Relaxed point defects in NaMgP (P4/nmm)

Each is one defect in a periodic cell, named by the atoms that it adds and removes. Nearby atoms may have rearranged, and its site needn't be the most stable one. Unless it was free, the lattice is the bulk crystal's, which may come from another functional.

Na in place of one Mg atom (Mg37Na39P38, charge -1), relaxed in r2SCAN:
114
Lattice="-8.6043 8.6043 -6.8974 0 -12.9065 -6.8974 -4.3022 -4.3022 13.7947" pbc="T T T"
Na -7.509 1.062 -9.459
Na -7.551 -3.231 -9.44
P -9.685 -5.373 -8.335
P -5.377 -5.385 -8.344
Mg -1.098 -11.831 -6.872
Mg -3.239 -9.685 -6.897
Mg -5.379 -7.533 -6.896
Mg -7.528 -5.38 -6.896
Mg -3.224 -5.387 -6.891
Mg -9.682 -3.22 -6.894
Mg -5.374 -3.235 -6.899
Mg -7.522 -1.081 -6.897
Mg -9.662 1.077 -6.898
Mg -7.518 3.217 -6.898
P -7.524 -3.228 -5.452
P -7.528 -7.528 -5.446
P -3.229 -7.536 -5.446
P -3.225 -3.234 -5.446
P -7.514 1.062 -5.444
P -7.523 5.363 -5.449
Na -5.393 -9.684 -4.328
Na -1.059 -9.713 -4.345
Na -9.677 -5.351 -4.344
Na -5.388 -5.39 -4.332
Na -9.677 -1.071 -4.339
Na -5.377 -1.084 -4.335
Na -9.663 3.232 -4.342
Na -5.373 3.225 -4.35
Na -3.229 -11.817 -2.557
Na -7.539 1.069 -2.555
Na -7.526 5.388 -2.565
Na -11.771 -7.524 -2.527
Na -7.612 -7.531 -2.533
Na -3.225 -7.526 -2.544
Na -7.562 -3.241 -2.545
Na -3.218 -3.227 -2.549
Na -3.208 1.075 -2.543
P -1.061 -5.374 -1.451
P -9.68 -5.247 -1.511
P -5.39 -1.079 -1.455
P -5.39 3.23 -1.457
P -5.367 -9.673 -1.444
P -1.066 -9.677 -1.447
P -5.363 -5.38 -1.443
P -1.09 -1.072 -1.439
P -9.688 -1.027 -1.448
P -9.689 3.246 -1.444
Mg -3.234 -13.975 0.004
Mg -5.388 -11.82 -0.003
Mg -7.554 -9.656 0
Mg -3.22 -9.672 0.002
Na -9.682 -7.524 -0.001
Mg -5.356 -7.526 0.021
Mg -11.809 -5.4 0.002
Mg -7.552 -5.399 0.002
Mg -3.212 -5.376 0.002
Mg -9.68 -3.207 -0.019
Mg -5.386 -3.235 0
Mg -1.063 -3.218 0.003
Mg -7.538 -1.068 -0.003
Mg -3.241 -1.076 0.001
Mg -9.687 1.09 -0.001
Mg -5.395 1.076 -0.009
Mg -7.534 3.233 -0.003
Mg -9.683 5.385 0.009
P -7.532 -11.845 1.445
P -3.229 -11.824 1.446
P -3.175 -7.524 1.449
P -11.826 -3.216 1.448
P -7.53 -3.212 1.445
P -7.539 1.086 1.442
P -3.28 1.073 1.446
P -11.96 -7.527 1.517
P -7.4 -7.529 1.513
P -3.226 -3.225 1.451
P -11.837 1.085 1.451
Na -9.666 -9.606 2.53
Na -9.691 -5.458 2.539
Na -5.394 -5.408 2.549
Na -9.683 -1.083 2.545
Na -5.375 -13.978 2.56
Na -5.4 -9.65 2.55
Na -5.396 -1.071 2.551
Na -1.071 -1.043 2.552
Na -9.686 3.202 2.552
Na -7.526 -11.826 4.338
Na -3.197 -11.847 4.348
Na -3.228 -7.527 4.341
Na -7.544 -3.243 4.336
Na -3.231 -3.226 4.34
Na -7.571 1.097 4.348
Na -7.501 -7.532 4.352
Na -11.8 1.101 4.352
P -9.674 -1.128 5.449
P -5.381 -1.077 5.45
P -9.684 3.099 5.389
P -5.392 -13.985 5.454
P -5.378 -9.684 5.456
P -9.672 -5.393 5.453
P -5.376 -5.377 5.455
Mg -5.368 -11.843 6.902
Mg -3.227 -9.673 6.901
Mg -5.375 -7.531 6.902
Mg -7.524 -5.385 6.905
Mg -3.232 -5.37 6.905
Mg -9.671 -3.244 6.903
Mg -5.377 -3.227 6.9
Mg -7.53 -1.086 6.9
Mg -9.678 1.053 6.877
Mg -11.809 3.251 6.904
P -7.52 -3.241 8.355
P -3.229 -3.22 8.353
Na -5.368 -9.681 9.455
Na -5.372 -5.371 9.472

One Mg vacancy (Mg37Na38P38, charge -2), relaxed in r2SCAN:
113
Lattice="-8.6043 8.6043 -6.8974 0 -12.9065 -6.8974 -4.3022 -4.3022 13.7947" pbc="T T T"
Na -7.61 -3.229 -9.412
P -9.688 -5.369 -8.335
P -5.377 -5.383 -8.349
Mg -1.083 -11.834 -6.854
Mg -3.233 -9.685 -6.899
Mg -5.378 -7.529 -6.895
Mg -7.529 -5.377 -6.895
Mg -3.221 -5.394 -6.885
Mg -9.687 -3.216 -6.895
Mg -5.369 -3.24 -6.901
Mg -7.516 -1.081 -6.902
Mg -9.656 1.083 -6.91
Mg -7.512 3.227 -6.908
P -7.524 -3.224 -5.452
P -7.508 1.066 -5.453
P -7.508 5.384 -5.473
P -7.534 -7.524 -5.44
P -3.225 -7.536 -5.447
P -3.223 -3.239 -5.442
Na -1.008 -9.724 -4.362
Na -9.697 -5.296 -4.371
Na -9.665 3.247 -4.353
Na -5.371 3.262 -4.37
Na -5.406 -9.636 -4.309
Na -5.417 -5.444 -4.302
Na -9.683 -1.07 -4.344
Na -5.379 -1.097 -4.326
Na -3.244 -11.804 -2.563
Na -7.532 1.062 -2.557
Na -7.464 5.425 -2.596
Na -11.517 -7.533 -2.464
Na -7.847 -7.532 -2.463
Na -3.24 -7.526 -2.542
Na -7.573 -3.297 -2.527
Na -3.209 -3.231 -2.539
Na -3.197 1.072 -2.534
P -9.68 -5.262 -1.552
P -1.06 -5.365 -1.45
P -9.688 -1.025 -1.457
P -5.392 3.237 -1.461
P -9.691 3.256 -1.45
P -5.389 -9.656 -1.429
P -1.068 -9.676 -1.448
P -5.382 -5.392 -1.427
P -5.388 -1.081 -1.447
P -1.072 -1.056 -1.426
Mg -3.242 -13.966 0.001
Mg -5.412 -11.793 0
Mg -3.231 -9.662 -0.001
Mg -7.649 -9.554 0.003
Mg -5.372 -7.522 0.04
Mg -11.711 -5.507 -0.001
Mg -7.649 -5.501 0
Mg -3.215 -5.371 -0.003
Mg -5.407 -3.257 -0.001
Mg -9.683 -3.23 -0.043
Mg -1.042 -3.192 0.001
Mg -11.826 -1.082 -0.001
Mg -7.542 -1.078 -0.007
Mg -3.237 -1.077 0.002
Mg -9.686 1.092 -0.018
Mg -5.399 1.08 -0.008
Mg -7.537 3.243 -0.01
Mg -9.687 5.392 0.009
P -7.545 -11.826 1.425
P -3.234 -11.815 1.441
P -3.165 -7.518 1.444
P -11.814 -3.241 1.425
P -7.549 -3.232 1.42
P -3.224 -3.225 1.439
P -11.828 1.082 1.447
P -7.545 1.086 1.434
P -3.289 1.077 1.443
P -11.956 -7.533 1.558
P -7.401 -7.528 1.557
Na -5.432 -9.644 2.548
Na -9.68 -9.364 2.463
Na -9.682 -5.709 2.457
Na -5.442 -5.411 2.533
Na -9.685 -1.091 2.542
Na -1.027 -1.039 2.535
Na -9.686 3.145 2.531
Na -5.364 -14.014 2.583
Na -5.398 -1.075 2.552
Na -7.567 -11.815 4.307
Na -3.232 -7.534 4.331
Na -11.754 -3.258 4.309
Na -7.617 -3.266 4.298
Na -3.229 -3.223 4.324
Na -3.192 -11.889 4.358
Na -7.44 -7.535 4.377
Na -7.577 1.138 4.353
Na -11.796 1.15 4.365
P -9.681 3.109 5.35
P -9.666 -5.403 5.443
P -9.669 -1.136 5.445
P -5.378 -1.068 5.449
P -5.374 -14.004 5.469
P -5.379 -9.687 5.464
P -5.373 -5.381 5.457
Mg -5.348 -11.87 6.893
Mg -5.369 -7.533 6.917
Mg -7.52 -5.389 6.911
Mg -3.231 -5.364 6.904
Mg -9.665 -3.249 6.902
Mg -5.379 -3.221 6.885
Mg -7.527 -1.077 6.895
Mg -9.675 1.074 6.854
Mg -11.712 3.349 6.9
P -7.515 -3.237 8.354
P -3.231 -3.214 8.356
Na -5.336 -9.703 9.455
Na -5.345 -5.306 9.496
